Relaxed structures from a DFT study of Mg on Ga's site next to a vacancy of N in GaN (P63mc)

They can include metastable forms and reference structures, such as a clean host or a free molecule. Learned potentials proposed many of the starting structures, and made any amorphous part.

A periodic cell (Ga77MgN77, charge +2), relaxed in HSE06:
155
Lattice="11.1469 -2.7582 5.178 -1.5924 -8.2745 10.356 6.3697 -5.5163 -10.356" pbc="T T T"
N 7.967 -6.432 -8.387
Ga 6.366 -7.358 -7.779
N 6.362 -7.36 -5.824
N 9.568 -7.366 -5.823
N 12.74 -7.352 -5.8
N 4.762 -4.597 -5.823
Ga 6.375 -9.193 -5.183
Ga 7.966 -6.486 -5.246
Ga 4.772 -6.436 -5.189
Ga 11.152 -6.439 -5.184
N 6.368 -9.195 -3.226
N 9.551 -9.193 -3.222
N 12.74 -9.193 -3.232
N 15.924 -9.194 -3.224
N 7.959 -6.456 -3.234
N 4.775 -6.443 -3.241
N 11.141 -6.432 -3.223
N 3.173 -3.672 -3.239
N 6.339 -3.658 -3.224
Ga 7.952 -4.59 -3.101
Ga 4.77 -10.111 -2.594
Ga 7.96 -10.116 -2.592
Ga 11.153 -10.116 -2.603
Ga 14.329 -10.111 -2.593
Ga 6.346 -7.362 -2.612
Ga 9.567 -7.364 -2.61
Ga 12.741 -7.361 -2.596
Ga 15.915 -7.358 -2.599
Ga 4.74 -4.617 -2.589
N 6.347 -7.358 -0.65
N 4.695 -4.658 -0.68
N 6.367 -12.871 -0.631
N 4.76 -10.129 -0.641
N 7.956 -10.103 -0.633
N 11.162 -10.114 -0.648
N 14.333 -10.102 -0.642
N 3.171 -7.377 -0.64
N 9.563 -7.352 -0.647
N 12.726 -7.35 -0.641
N 11.154 -4.604 -0.646
N 3.19 -1.841 -0.634
Ga 4.775 -11.966 0.011
Ga 7.954 -11.951 0.007
Ga 11.155 -11.954 -0.007
Ga 14.332 -11.933 0
Ga 9.583 -9.252 -0.002
Ga 6.334 -9.248 -0.001
Ga 12.746 -9.191 -0.002
Ga 4.733 -6.433 0.007
Ga 11.159 -6.442 0.022
Ga 14.32 -6.436 -0.005
Ga 3.153 -3.696 -0.012
Ga 1.603 -0.918 0.012
Ga 7.952 -6.838 0.136
Mg 6.115 -3.531 0.075
N 9.563 -14.714 1.945
N 11.148 -11.949 1.945
N 3.181 -9.193 1.949
N 6.368 -9.187 1.945
N 9.557 -9.187 1.944
N 12.738 -9.193 1.948
N 1.588 -6.435 1.949
N 3.19 -3.684 1.946
N 4.779 -11.953 1.967
N 14.331 -11.952 1.951
N 7.959 -11.95 1.967
N 4.77 -6.439 1.954
N 7.963 -6.445 1.962
N 11.144 -6.433 1.959
N 6.383 -3.687 2.025
N 9.565 -3.675 1.967
Ga 6.369 -12.871 2.596
Ga 9.564 -12.877 2.574
Ga 12.737 -12.865 2.589
Ga 4.769 -10.107 2.58
Ga 7.963 -10.106 2.579
Ga 11.153 -10.117 2.588
Ga 14.326 -10.117 2.588
Ga 3.174 -7.355 2.587
Ga 6.33 -7.36 2.617
Ga 9.583 -7.366 2.623
Ga 12.744 -7.362 2.591
Ga 1.596 -4.597 2.586
Ga 4.78 -4.601 2.607
Ga 7.947 -4.588 2.604
Ga 11.177 -4.614 2.628
Ga 3.199 -1.848 2.571
Ga 6.376 -1.842 2.607
N 9.566 -12.877 4.533
N 12.735 -12.878 4.54
N 1.604 -10.118 4.53
N 4.778 -10.095 4.532
N 7.967 -10.095 4.53
N 11.141 -10.116 4.538
N 3.181 -7.351 4.538
N 6.367 -7.35 4.547
N 12.711 -7.361 4.537
N 1.592 -4.595 4.541
N 7.976 -4.605 4.543
N 14.329 -15.633 4.555
N 6.367 -12.867 4.599
N 9.55 -7.353 4.551
N 4.775 -4.604 4.557
N 11.153 -4.595 4.558
Ga 4.725 -11.92 5.125
Ga 8.008 -11.924 5.111
Ga 12.732 -14.71 5.185
Ga 11.155 -11.951 5.172
Ga 14.317 -11.96 5.176
Ga 3.186 -9.18 5.174
Ga 6.373 -9.186 5.173
Ga 9.563 -9.189 5.18
Ga 12.734 -9.199 5.174
Ga 1.598 -6.429 5.178
Ga 4.77 -6.436 5.186
Ga 7.959 -6.434 5.188
Ga 11.142 -6.437 5.189
Ga 3.188 -3.689 5.177
Ga 6.372 -3.681 5.169
Ga 9.555 -3.682 5.188
N 12.735 -14.709 7.133
N 11.144 -11.95 7.129
N 7.979 -11.938 7.122
N 3.176 -9.186 7.119
N 6.378 -9.187 7.118
N 9.555 -9.192 7.133
N 1.586 -6.433 7.13
N 4.775 -6.439 7.134
N 7.962 -6.433 7.132
N 11.149 -6.437 7.133
Ga 9.569 -12.877 7.746
Ga 7.96 -10.089 7.748
Ga 12.742 -12.872 7.756
Ga 1.599 -10.115 7.771
Ga 4.777 -10.067 7.769
Ga 11.15 -10.109 7.761
Ga 0.002 -7.353 7.774
Ga 3.179 -7.348 7.767
Ga 6.371 -7.347 7.768
Ga 9.554 -7.347 7.76
N 7.958 -10.094 9.709
N 11.143 -10.112 9.72
N 4.792 -10.011 9.678
N 3.174 -7.324 9.719
N 6.386 -7.335 9.717
N 9.555 -7.336 9.714
Ga 3.186 -9.158 10.342
Ga 11.212 -11.942 10.361
Ga 6.35 -9.16 10.367
Ga 9.589 -9.138 10.358
Ga 8.309 -11.744 10.497
N 11.144 -11.952 12.306
N 6.371 -9.19 12.314
N 9.551 -9.198 12.305
Ga 7.952 -10.076 12.979

A periodic cell (Ga77MgN77), relaxed in HSE06:
155
Lattice="11.1469 -2.7582 5.178 -1.5924 -8.2745 10.356 6.3697 -5.5163 -10.356" pbc="T T T"
N 7.945 -6.416 -8.404
Ga 6.368 -7.357 -7.769
N 6.367 -7.356 -5.817
N 9.544 -7.353 -5.816
N 12.715 -7.355 -5.814
N 4.785 -4.593 -5.814
Ga 6.371 -9.197 -5.178
Ga 4.778 -6.442 -5.176
Ga 7.956 -6.441 -5.177
Ga 11.137 -6.435 -5.18
N 6.375 -9.191 -3.231
N 9.557 -9.192 -3.227
N 12.743 -9.191 -3.229
N 15.937 -9.172 -3.227
N 4.778 -6.437 -3.226
N 7.965 -6.433 -3.227
N 11.155 -6.435 -3.226
N 3.186 -3.682 -3.227
N 6.37 -3.678 -3.216
Ga 4.775 -10.099 -2.577
Ga 7.962 -10.114 -2.591
Ga 11.149 -10.112 -2.592
Ga 14.334 -10.106 -2.591
Ga 6.373 -7.356 -2.587
Ga 9.558 -7.355 -2.59
Ga 12.748 -7.357 -2.591
Ga 15.946 -7.343 -2.579
Ga 4.776 -4.6 -2.583
Ga 7.964 -4.597 -2.584
N 6.443 -12.914 -0.649
N 7.966 -10.113 -0.637
N 11.151 -10.111 -0.638
N 14.335 -10.109 -0.64
N 4.776 -10.029 -0.649
N 9.559 -7.354 -0.637
N 12.744 -7.353 -0.639
N 3.173 -7.339 -0.635
N 6.382 -7.34 -0.635
N 4.78 -4.601 -0.633
N 7.966 -4.593 -0.635
N 11.148 -4.597 -0.639
N 3.194 -1.857 -0.635
Mg 4.776 -11.954 -0.101
Ga 7.967 -11.963 -0.016
Ga 11.155 -11.951 -0.002
Ga 14.334 -11.951 -0.001
Ga 3.189 -9.187 -0.016
Ga 6.364 -9.188 -0.016
Ga 9.554 -9.195 -0.005
Ga 12.741 -9.193 -0.001
Ga 4.778 -6.44 -0.004
Ga 7.967 -6.432 0
Ga 11.149 -6.435 -0.002
Ga 14.329 -6.432 0.001
Ga 3.186 -3.685 0
Ga 6.371 -3.678 0.001
Ga 1.602 -0.919 -0.015
N 14.323 -11.948 1.947
N 9.55 -3.687 1.948
N 9.545 -14.709 1.95
N 7.933 -11.951 1.951
N 11.135 -11.951 1.953
N 3.194 -9.218 1.951
N 6.357 -9.22 1.951
N 9.55 -9.197 1.95
N 12.736 -9.194 1.951
N 1.593 -6.443 1.954
N 4.775 -6.442 1.952
N 7.956 -6.447 1.954
N 11.145 -6.439 1.951
N 3.18 -3.675 1.954
N 6.366 -3.68 1.954
Ga 6.346 -12.861 2.599
Ga 9.544 -12.874 2.587
Ga 12.735 -12.872 2.587
Ga 4.775 -10.139 2.6
Ga 7.962 -10.114 2.587
Ga 11.144 -10.113 2.587
Ga 14.328 -10.113 2.591
Ga 3.188 -7.362 2.587
Ga 6.362 -7.364 2.588
Ga 9.553 -7.357 2.588
Ga 12.737 -7.356 2.589
Ga 1.591 -4.6 2.588
Ga 4.774 -4.599 2.588
Ga 7.959 -4.603 2.591
Ga 11.145 -4.597 2.588
Ga 3.179 -1.834 2.588
Ga 6.364 -1.838 2.589
N 14.255 -15.672 4.529
N 6.359 -12.867 4.542
N 9.546 -12.87 4.54
N 12.733 -12.87 4.541
N 1.592 -10.114 4.539
N 4.775 -10.125 4.542
N 7.96 -10.114 4.54
N 11.143 -10.113 4.541
N 3.185 -7.361 4.538
N 6.364 -7.365 4.54
N 9.553 -7.359 4.541
N 12.735 -7.353 4.542
N 1.593 -4.599 4.539
N 4.773 -4.6 4.54
N 7.95 -4.617 4.543
N 11.145 -4.599 4.542
Ga 12.732 -14.72 5.162
Ga 4.775 -11.954 5.198
Ga 11.145 -11.953 5.173
Ga 7.962 -11.948 5.178
Ga 3.178 -9.194 5.18
Ga 6.372 -9.197 5.18
Ga 9.554 -9.195 5.177
Ga 12.733 -9.19 5.177
Ga 1.592 -6.437 5.176
Ga 4.775 -6.438 5.176
Ga 7.958 -6.445 5.176
Ga 11.144 -6.433 5.175
Ga 3.183 -3.679 5.176
Ga 6.367 -3.679 5.171
Ga 9.541 -3.677 5.162
N 12.765 -14.709 7.129
N 7.961 -11.951 7.129
N 11.148 -11.953 7.129
N 3.186 -9.196 7.13
N 6.37 -9.194 7.131
N 9.554 -9.195 7.13
N 1.599 -6.435 7.124
N 4.781 -6.435 7.128
N 7.967 -6.431 7.131
N 11.146 -6.435 7.13
Ga 9.555 -12.871 7.766
Ga 12.737 -12.871 7.765
Ga 1.591 -10.116 7.77
Ga 4.777 -10.111 7.772
Ga 7.964 -10.112 7.771
Ga 11.145 -10.114 7.77
Ga 0.012 -7.363 7.779
Ga 3.187 -7.353 7.768
Ga 6.372 -7.352 7.766
Ga 9.555 -7.357 7.77
N 4.779 -10.114 9.721
N 7.965 -10.111 9.723
N 11.145 -10.113 9.722
N 3.206 -7.355 9.72
N 6.376 -7.354 9.717
N 9.556 -7.357 9.722
Ga 7.964 -11.951 10.357
Ga 11.145 -11.952 10.356
Ga 3.184 -9.194 10.351
Ga 6.37 -9.192 10.356
Ga 9.555 -9.194 10.374
N 11.147 -11.96 12.303
N 6.36 -9.192 12.303
N 9.553 -9.195 12.329
Ga 7.946 -10.122 12.957

A periodic cell (Ga77MgN77, charge +2), relaxed in DD-r2SCAN (18.4% exact exchange):
155
Lattice="11.0986 -2.7462 5.1569 -1.5855 -8.2385 10.3138 6.342 -5.4924 -10.3138" pbc="T T T"
N 7.932 -6.405 -8.351
Ga 6.339 -7.327 -7.746
N 6.335 -7.328 -5.799
N 9.526 -7.335 -5.798
N 12.685 -7.321 -5.777
N 4.742 -4.578 -5.798
Ga 6.347 -9.154 -5.16
Ga 7.931 -6.458 -5.223
Ga 4.752 -6.409 -5.167
Ga 11.104 -6.412 -5.162
N 6.34 -9.156 -3.212
N 9.51 -9.154 -3.208
N 12.685 -9.154 -3.218
N 15.855 -9.154 -3.209
N 4.754 -6.416 -3.227
N 7.925 -6.429 -3.22
N 11.093 -6.405 -3.209
N 3.16 -3.657 -3.225
N 6.312 -3.643 -3.209
Ga 7.918 -4.571 -3.083
Ga 4.749 -10.069 -2.583
Ga 7.925 -10.073 -2.58
Ga 11.105 -10.073 -2.591
Ga 14.268 -10.068 -2.581
Ga 6.319 -7.331 -2.6
Ga 9.526 -7.333 -2.598
Ga 12.686 -7.329 -2.585
Ga 15.847 -7.327 -2.587
Ga 4.719 -4.598 -2.578
N 4.675 -4.639 -0.676
N 6.34 -12.816 -0.627
N 4.74 -10.086 -0.638
N 7.922 -10.06 -0.629
N 11.114 -10.07 -0.645
N 14.271 -10.059 -0.639
N 3.157 -7.346 -0.637
N 6.32 -7.327 -0.647
N 9.522 -7.321 -0.644
N 12.671 -7.319 -0.638
N 11.106 -4.585 -0.642
N 3.176 -1.833 -0.63
Ga 4.754 -11.914 0.012
Ga 7.92 -11.9 0.008
Ga 11.107 -11.903 -0.006
Ga 14.27 -11.882 0.002
Ga 6.307 -9.208 0
Ga 9.541 -9.212 -0.001
Ga 12.692 -9.152 -0.001
Ga 4.713 -6.406 0.008
Ga 11.111 -6.415 0.023
Ga 14.258 -6.409 -0.004
Ga 3.141 -3.679 -0.011
Ga 1.597 -0.914 0.013
Ga 7.918 -6.806 0.135
Mg 6.101 -3.523 0.069
N 9.522 -14.65 1.938
N 11.099 -11.898 1.938
N 14.269 -11.901 1.943
N 3.168 -9.154 1.941
N 12.683 -9.154 1.941
N 6.341 -9.147 1.938
N 9.515 -9.147 1.936
N 1.582 -6.408 1.942
N 4.749 -6.412 1.947
N 3.176 -3.669 1.939
N 4.759 -11.901 1.96
N 7.925 -11.899 1.96
N 7.929 -6.417 1.955
N 11.096 -6.406 1.951
N 6.356 -3.672 2.017
N 9.524 -3.66 1.959
Ga 6.342 -12.815 2.588
Ga 9.523 -12.822 2.565
Ga 12.682 -12.809 2.579
Ga 4.749 -10.064 2.57
Ga 7.929 -10.062 2.57
Ga 11.104 -10.074 2.579
Ga 14.264 -10.074 2.578
Ga 3.161 -7.323 2.578
Ga 6.302 -7.328 2.607
Ga 9.542 -7.335 2.613
Ga 12.689 -7.33 2.582
Ga 1.59 -4.578 2.577
Ga 4.76 -4.581 2.596
Ga 7.913 -4.569 2.595
Ga 11.128 -4.595 2.619
Ga 3.185 -1.84 2.563
Ga 6.348 -1.835 2.596
N 14.267 -15.566 4.537
N 9.525 -12.821 4.515
N 12.679 -12.823 4.522
N 1.597 -10.074 4.512
N 4.757 -10.052 4.515
N 7.932 -10.052 4.513
N 11.093 -10.072 4.521
N 3.167 -7.319 4.52
N 6.34 -7.319 4.529
N 9.508 -7.322 4.533
N 12.656 -7.33 4.519
N 1.585 -4.576 4.523
N 4.755 -4.585 4.538
N 7.942 -4.585 4.526
N 11.105 -4.576 4.54
N 6.34 -12.811 4.581
Ga 4.706 -11.869 5.106
Ga 7.973 -11.873 5.092
Ga 6.345 -3.666 5.149
Ga 12.677 -14.647 5.165
Ga 11.107 -11.9 5.152
Ga 14.255 -11.909 5.156
Ga 12.679 -9.159 5.154
Ga 3.172 -9.141 5.154
Ga 6.345 -9.146 5.153
Ga 9.522 -9.15 5.16
Ga 1.591 -6.401 5.158
Ga 4.75 -6.409 5.166
Ga 7.925 -6.407 5.168
Ga 11.095 -6.41 5.169
Ga 3.175 -3.674 5.157
Ga 9.514 -3.666 5.168
N 12.68 -14.646 7.104
N 7.945 -11.887 7.094
N 11.096 -11.899 7.101
N 9.514 -9.153 7.105
N 3.162 -9.146 7.091
N 6.35 -9.148 7.089
N 1.579 -6.406 7.101
N 4.754 -6.412 7.105
N 7.928 -6.406 7.103
N 11.1 -6.41 7.105
Ga 9.529 -12.822 7.716
Ga 12.687 -12.817 7.726
Ga 1.592 -10.071 7.74
Ga 11.102 -10.066 7.731
Ga 4.756 -10.024 7.738
Ga 7.926 -10.045 7.718
Ga 0.002 -7.321 7.744
Ga 3.166 -7.317 7.737
Ga 6.344 -7.315 7.738
Ga 9.513 -7.315 7.73
N 4.772 -9.967 9.64
N 7.923 -10.052 9.671
N 11.094 -10.069 9.681
N 3.161 -7.294 9.68
N 6.359 -7.304 9.678
N 9.513 -7.306 9.675
Ga 11.164 -11.891 10.319
Ga 3.172 -9.121 10.302
Ga 6.323 -9.121 10.325
Ga 9.547 -9.1 10.318
Ga 8.271 -11.695 10.454
N 11.095 -11.901 12.257
N 6.344 -9.15 12.264
N 9.51 -9.159 12.256
Ga 7.917 -10.033 12.927

A periodic cell (Ga77MgN77), relaxed in DD-r2SCAN (18.4% exact exchange):
155
Lattice="11.0986 -2.7462 5.1569 -1.5855 -8.2385 10.3138 6.342 -5.4924 -10.3138" pbc="T T T"
N 7.91 -6.386 -8.37
Ga 6.34 -7.325 -7.737
N 6.339 -7.323 -5.793
N 9.502 -7.321 -5.793
N 12.659 -7.322 -5.79
N 4.764 -4.573 -5.79
Ga 6.343 -9.156 -5.157
Ga 4.757 -6.413 -5.155
Ga 7.921 -6.412 -5.156
Ga 11.088 -6.407 -5.158
N 6.346 -9.15 -3.218
N 9.516 -9.151 -3.214
N 12.688 -9.151 -3.216
N 15.868 -9.131 -3.213
N 4.757 -6.408 -3.212
N 7.93 -6.404 -3.214
N 11.106 -6.406 -3.213
N 3.172 -3.665 -3.214
N 6.341 -3.661 -3.201
Ga 4.754 -10.054 -2.567
Ga 7.928 -10.069 -2.58
Ga 11.1 -10.067 -2.581
Ga 14.272 -10.061 -2.58
Ga 6.345 -7.323 -2.576
Ga 9.517 -7.322 -2.579
Ga 12.693 -7.324 -2.58
Ga 15.88 -7.308 -2.569
Ga 4.754 -4.579 -2.572
Ga 7.93 -4.577 -2.572
N 6.416 -12.858 -0.647
N 7.931 -10.068 -0.635
N 11.103 -10.066 -0.636
N 14.272 -10.065 -0.637
N 4.755 -9.984 -0.647
N 3.159 -7.306 -0.632
N 6.354 -7.307 -0.632
N 9.517 -7.321 -0.635
N 12.689 -7.321 -0.637
N 4.759 -4.58 -0.63
N 7.931 -4.573 -0.632
N 11.099 -4.576 -0.637
N 3.18 -1.849 -0.632
Mg 4.754 -11.901 -0.1
Ga 7.932 -11.91 -0.015
Ga 11.106 -11.898 -0.001
Ga 14.272 -11.899 -0.001
Ga 9.513 -9.154 -0.004
Ga 12.685 -9.152 -0.001
Ga 3.174 -9.146 -0.015
Ga 6.336 -9.147 -0.015
Ga 4.757 -6.412 -0.003
Ga 7.933 -6.403 0.001
Ga 11.1 -6.406 -0.001
Ga 14.267 -6.404 0.001
Ga 3.172 -3.669 0
Ga 6.343 -3.661 0.002
Ga 1.594 -0.915 -0.015
N 9.503 -14.644 1.943
N 7.896 -11.898 1.944
N 11.086 -11.899 1.945
N 14.26 -11.895 1.939
N 3.18 -9.178 1.944
N 6.328 -9.181 1.944
N 9.508 -9.156 1.942
N 12.681 -9.153 1.943
N 1.586 -6.415 1.946
N 4.754 -6.413 1.944
N 7.92 -6.419 1.946
N 11.096 -6.41 1.943
N 3.165 -3.658 1.946
N 6.338 -3.663 1.947
N 9.508 -3.67 1.941
Ga 6.314 -12.802 2.588
Ga 9.501 -12.817 2.577
Ga 12.679 -12.815 2.577
Ga 4.754 -10.099 2.589
Ga 7.927 -10.069 2.576
Ga 11.096 -10.069 2.577
Ga 14.266 -10.069 2.581
Ga 3.174 -7.33 2.577
Ga 6.334 -7.333 2.578
Ga 9.511 -7.325 2.578
Ga 12.682 -7.323 2.579
Ga 1.584 -4.58 2.578
Ga 4.753 -4.578 2.578
Ga 7.924 -4.582 2.58
Ga 11.096 -4.577 2.578
Ga 3.164 -1.824 2.578
Ga 6.336 -1.829 2.579
N 14.192 -15.604 4.51
N 6.331 -12.81 4.523
N 9.504 -12.813 4.521
N 12.677 -12.813 4.523
N 1.585 -10.069 4.52
N 4.754 -10.081 4.524
N 7.925 -10.069 4.521
N 11.094 -10.069 4.522
N 3.171 -7.328 4.52
N 6.336 -7.333 4.522
N 9.511 -7.326 4.523
N 12.679 -7.321 4.524
N 1.585 -4.578 4.52
N 4.752 -4.58 4.522
N 7.914 -4.597 4.525
N 11.096 -4.579 4.524
Ga 12.675 -14.656 5.142
Ga 9.499 -3.661 5.142
Ga 4.754 -11.901 5.18
Ga 7.927 -11.895 5.158
Ga 11.096 -11.9 5.153
Ga 3.164 -9.154 5.159
Ga 6.343 -9.157 5.159
Ga 9.512 -9.154 5.157
Ga 12.677 -9.149 5.156
Ga 1.585 -6.409 5.156
Ga 4.754 -6.409 5.156
Ga 7.923 -6.416 5.156
Ga 11.095 -6.405 5.154
Ga 3.168 -3.662 5.155
Ga 6.339 -3.662 5.15
N 12.71 -14.644 7.1
N 7.926 -11.899 7.1
N 11.099 -11.901 7.099
N 3.172 -9.155 7.101
N 6.342 -9.154 7.101
N 9.512 -9.154 7.101
N 1.592 -6.406 7.095
N 4.76 -6.406 7.099
N 7.933 -6.402 7.102
N 11.097 -6.407 7.101
Ga 9.513 -12.814 7.735
Ga 12.681 -12.815 7.733
Ga 1.584 -10.071 7.738
Ga 4.756 -10.066 7.742
Ga 7.928 -10.067 7.74
Ga 11.096 -10.07 7.739
Ga 0.012 -7.33 7.747
Ga 3.173 -7.321 7.737
Ga 6.344 -7.319 7.735
Ga 9.513 -7.324 7.739
N 4.758 -10.069 9.682
N 7.93 -10.067 9.683
N 11.096 -10.069 9.683
N 3.192 -7.322 9.681
N 6.348 -7.321 9.677
N 9.515 -7.324 9.683
Ga 7.929 -11.898 10.316
Ga 11.096 -11.9 10.314
Ga 3.17 -9.153 10.31
Ga 6.342 -9.152 10.314
Ga 9.513 -9.153 10.332
N 11.098 -11.908 12.253
N 6.331 -9.151 12.253
N 9.511 -9.155 12.279
Ga 7.911 -10.077 12.905

A periodic cell (Ga77MgN77, charge +2), relaxed in r2SCAN:
155
Lattice="11.1433 -2.7573 5.1844 -1.5919 -8.2718 10.3687 6.3676 -5.5145 -10.3687" pbc="T T T"
N 7.964 -6.432 -8.399
Ga 6.365 -7.356 -7.786
N 6.36 -7.358 -5.831
N 9.564 -7.364 -5.83
N 12.736 -7.351 -5.809
N 4.762 -4.596 -5.829
Ga 6.373 -9.192 -5.187
Ga 7.963 -6.48 -5.249
Ga 4.771 -6.435 -5.193
Ga 11.149 -6.438 -5.188
N 6.366 -9.193 -3.23
N 9.548 -9.191 -3.226
N 12.736 -9.191 -3.236
N 15.919 -9.191 -3.228
N 7.957 -6.455 -3.237
N 4.773 -6.442 -3.245
N 11.138 -6.431 -3.228
N 3.173 -3.672 -3.243
N 6.337 -3.657 -3.225
Ga 7.95 -4.589 -3.074
Ga 4.769 -10.108 -2.595
Ga 7.957 -10.113 -2.593
Ga 11.15 -10.113 -2.603
Ga 14.325 -10.108 -2.594
Ga 6.344 -7.361 -2.613
Ga 9.565 -7.363 -2.611
Ga 12.737 -7.359 -2.597
Ga 15.911 -7.356 -2.6
Ga 4.737 -4.617 -2.589
N 6.345 -7.355 -0.651
N 4.696 -4.657 -0.68
N 6.366 -12.868 -0.632
N 4.76 -10.124 -0.642
N 7.954 -10.101 -0.634
N 11.157 -10.11 -0.649
N 14.328 -10.1 -0.644
N 3.17 -7.375 -0.641
N 9.561 -7.35 -0.648
N 12.723 -7.348 -0.642
N 11.15 -4.604 -0.647
N 3.189 -1.84 -0.635
Ga 4.774 -11.961 0.012
Ga 11.151 -11.95 -0.005
Ga 7.953 -11.948 0.008
Ga 14.328 -11.93 0.003
Ga 6.335 -9.244 0.003
Ga 9.577 -9.247 0.002
Ga 12.742 -9.189 0.001
Ga 4.731 -6.432 0.009
Ga 11.156 -6.441 0.024
Ga 14.316 -6.435 -0.003
Ga 3.157 -3.694 -0.009
Ga 1.603 -0.919 0.013
Ga 7.95 -6.818 0.132
Mg 6.137 -3.543 0.067
N 9.56 -14.71 1.948
N 11.144 -11.946 1.948
N 6.366 -9.185 1.949
N 9.554 -9.186 1.947
N 3.189 -3.684 1.948
N 4.777 -11.949 1.967
N 7.957 -11.947 1.967
N 14.327 -11.949 1.953
N 3.18 -9.191 1.951
N 12.734 -9.191 1.951
N 1.588 -6.434 1.951
N 4.768 -6.437 1.956
N 7.961 -6.443 1.966
N 11.141 -6.432 1.961
N 6.382 -3.686 2.026
N 9.562 -3.674 1.97
Ga 6.368 -12.867 2.598
Ga 9.561 -12.874 2.58
Ga 12.733 -12.861 2.594
Ga 4.767 -10.105 2.586
Ga 7.961 -10.104 2.585
Ga 11.149 -10.115 2.594
Ga 14.321 -10.115 2.594
Ga 3.174 -7.353 2.593
Ga 6.328 -7.358 2.621
Ga 9.58 -7.365 2.627
Ga 12.74 -7.36 2.597
Ga 1.596 -4.596 2.591
Ga 4.78 -4.599 2.611
Ga 7.944 -4.586 2.609
Ga 11.173 -4.614 2.632
Ga 3.197 -1.847 2.577
Ga 6.374 -1.843 2.61
N 9.562 -12.873 4.539
N 12.731 -12.875 4.546
N 1.602 -10.115 4.536
N 4.776 -10.094 4.539
N 7.964 -10.094 4.537
N 11.138 -10.113 4.544
N 12.709 -7.359 4.543
N 3.18 -7.349 4.544
N 1.591 -4.594 4.546
N 7.974 -4.603 4.549
N 14.325 -15.628 4.559
N 6.365 -12.863 4.596
N 9.547 -7.352 4.556
N 6.366 -7.348 4.552
N 4.774 -4.603 4.561
N 11.15 -4.594 4.562
Ga 4.729 -11.92 5.135
Ga 8.001 -11.924 5.121
Ga 12.728 -14.706 5.193
Ga 14.312 -11.957 5.185
Ga 11.151 -11.948 5.18
Ga 3.184 -9.178 5.183
Ga 6.371 -9.184 5.181
Ga 9.56 -9.188 5.188
Ga 12.73 -9.196 5.182
Ga 1.598 -6.427 5.186
Ga 4.769 -6.435 5.194
Ga 7.957 -6.433 5.196
Ga 11.14 -6.436 5.197
Ga 3.187 -3.688 5.185
Ga 6.37 -3.68 5.178
Ga 9.553 -3.681 5.196
N 12.731 -14.705 7.141
N 7.977 -11.935 7.132
N 11.141 -11.947 7.138
N 3.175 -9.183 7.128
N 6.376 -9.184 7.126
N 9.552 -9.19 7.141
N 1.586 -6.431 7.138
N 4.773 -6.437 7.142
N 7.96 -6.432 7.14
N 11.145 -6.436 7.141
Ga 9.567 -12.874 7.758
Ga 12.737 -12.869 7.768
Ga 1.599 -10.112 7.782
Ga 4.776 -10.063 7.781
Ga 7.957 -10.085 7.759
Ga 11.147 -10.106 7.773
Ga 0.003 -7.351 7.786
Ga 3.179 -7.346 7.779
Ga 6.37 -7.344 7.779
Ga 9.552 -7.345 7.772
N 7.954 -10.092 9.72
N 11.14 -10.109 9.731
N 4.792 -10.009 9.69
N 3.174 -7.325 9.73
N 6.384 -7.332 9.729
N 9.551 -7.336 9.726
Ga 11.206 -11.938 10.376
Ga 3.186 -9.16 10.358
Ga 6.348 -9.156 10.381
Ga 9.586 -9.139 10.375
Ga 8.291 -11.75 10.505
N 11.141 -11.948 12.322
N 6.369 -9.187 12.328
N 9.549 -9.195 12.321
Ga 7.95 -10.073 12.994
